Relaxed structures: RbBeP

In RbBeP, every P atom was replaced by As or Sb. Each began in the structure of RbBeP, and the atoms and the lattice relaxed within its symmetry.

RbBeP (P63/mmc), relaxed in HSE06 (VASP):
{"group": "P6_3/mmc", "cell": {"a": 3.753, "c": 10.986}, "sites": [["Be", "2c", "1/3", "2/3", 0.25], ["P", "2d", "1/3", "2/3", 0.75], ["Rb", "2a", 0, 0, 0]]}

RbBeP (P63/mmc), relaxed in PBEsol+D3 (GPAW):
{"group": "P6_3/mmc", "cell": {"a": 3.721, "c": 10.756}, "sites": [["Be", "2c", "1/3", "2/3", 0.25], ["P", "2d", "1/3", "2/3", 0.75], ["Rb", "2a", 0, 0, 0]]}

RbBeP (P63/mmc), relaxed in mBEEF (VASP):
{"group": "P6_3/mmc", "cell": {"a": 3.762, "c": 11.049}, "sites": [["Be", "2c", "1/3", "2/3", 0.25], ["P", "2d", "1/3", "2/3", 0.75], ["Rb", "2a", 0, 0, 0]]}

RbBeP (P63/mmc), relaxed in r2SCAN+D4 (VASP):
{"group": "P6_3/mmc", "cell": {"a": 3.752, "c": 10.956}, "sites": [["Be", "2c", "1/3", "2/3", 0.25], ["P", "2d", "1/3", "2/3", 0.75], ["Rb", "2a", 0, 0, 0]]}

RbBeAs (P63/mmc), relaxed in PBEsol (VASP):
{"group": "P6_3/mmc", "cell": {"a": 3.886, "c": 10.971}, "sites": [["As", "2d", "1/3", "2/3", 0.75], ["Be", "2c", "1/3", "2/3", 0.25], ["Rb", "2a", 0, 0, 0]]}

RbBeAs (P63/mmc), relaxed in r2SCAN (VASP):
{"group": "P6_3/mmc", "cell": {"a": 3.901, "c": 11.143}, "sites": [["As", "2d", "1/3", "2/3", 0.75], ["Be", "2c", "1/3", "2/3", 0.25], ["Rb", "2a", 0, 0, 0]]}

RbBeAs (P63/mmc), relaxed in mBEEF (VASP):
{"group": "P6_3/mmc", "cell": {"a": 3.898, "c": 11.226}, "sites": [["As", "2d", "1/3", "2/3", 0.75], ["Be", "2c", "1/3", "2/3", 0.25], ["Rb", "2a", 0, 0, 0]]}

RbBeAs (P63/mmc), relaxed in r2SCAN+D4 (VASP):
{"group": "P6_3/mmc", "cell": {"a": 3.893, "c": 11.097}, "sites": [["As", "2d", "1/3", "2/3", 0.75], ["Be", "2c", "1/3", "2/3", 0.25], ["Rb", "2a", 0, 0, 0]]}

RbBeSb (P63/mmc), relaxed in PBEsol (VASP):
{"group": "P6_3/mmc", "cell": {"a": 4.214, "c": 11.324}, "sites": [["Be", "2c", "1/3", "2/3", 0.25], ["Rb", "2a", 0, 0, 0], ["Sb", "2d", "1/3", "2/3", 0.75]]}

RbBeSb (P63/mmc), relaxed in r2SCAN (VASP):
{"group": "P6_3/mmc", "cell": {"a": 4.245, "c": 11.514}, "sites": [["Be", "2c", "1/3", "2/3", 0.25], ["Rb", "2a", 0, 0, 0], ["Sb", "2d", "1/3", "2/3", 0.75]]}

RbBeSb (P63/mmc), relaxed in PBEsol+D3 (GPAW):
{"group": "P6_3/mmc", "cell": {"a": 4.186, "c": 11.232}, "sites": [["Be", "2c", "1/3", "2/3", 0.25], ["Rb", "2a", 0, 0, 0], ["Sb", "2d", "1/3", "2/3", 0.75]]}

RbBeSb (P63/mmc), relaxed in mBEEF (VASP):
{"group": "P6_3/mmc", "cell": {"a": 4.233, "c": 11.623}, "sites": [["Be", "2c", "1/3", "2/3", 0.25], ["Rb", "2a", 0, 0, 0], ["Sb", "2d", "1/3", "2/3", 0.75]]}

RbBeSb (P63/mmc), relaxed in r2SCAN+D4 (VASP):
{"group": "P6_3/mmc", "cell": {"a": 4.236, "c": 11.453}, "sites": [["Be", "2c", "1/3", "2/3", 0.25], ["Rb", "2a", 0, 0, 0], ["Sb", "2d", "1/3", "2/3", 0.75]]}

RbBeAs (P63/mmc), held on the lattice of RbBeP, relaxed in HSE06 (VASP):
{"group": "P6_3/mmc", "cell": {"a": 3.753, "c": 10.986}, "sites": [["As", "2d", "1/3", "2/3", 0.75], ["Be", "2c", "1/3", "2/3", 0.25], ["Rb", "2a", 0, 0, 0]]}

RbBeAs (P63/mmc), held on the lattice of RbBeP, relaxed in PBEsol (VASP):
{"group": "P6_3/mmc", "cell": {"a": 3.743, "c": 10.816}, "sites": [["As", "2d", "1/3", "2/3", 0.75], ["Be", "2c", "1/3", "2/3", 0.25], ["Rb", "2a", 0, 0, 0]]}

RbBeAs (P63/mmc), held on the lattice of RbBeP, relaxed in r2SCAN (VASP):
{"group": "P6_3/mmc", "cell": {"a": 3.76, "c": 10.998}, "sites": [["As", "2d", "1/3", "2/3", 0.75], ["Be", "2c", "1/3", "2/3", 0.25], ["Rb", "2a", 0, 0, 0]]}

RbBeAs (P63/mmc), held on the lattice of RbBeP, relaxed in mBEEF (VASP):
{"group": "P6_3/mmc", "cell": {"a": 3.762, "c": 11.049}, "sites": [["As", "2d", "1/3", "2/3", 0.75], ["Be", "2c", "1/3", "2/3", 0.25], ["Rb", "2a", 0, 0, 0]]}

RbBeAs (P63/mmc), held on the lattice of RbBeP, relaxed in r2SCAN+D4 (VASP):
{"group": "P6_3/mmc", "cell": {"a": 3.752, "c": 10.956}, "sites": [["As", "2d", "1/3", "2/3", 0.75], ["Be", "2c", "1/3", "2/3", 0.25], ["Rb", "2a", 0, 0, 0]]}
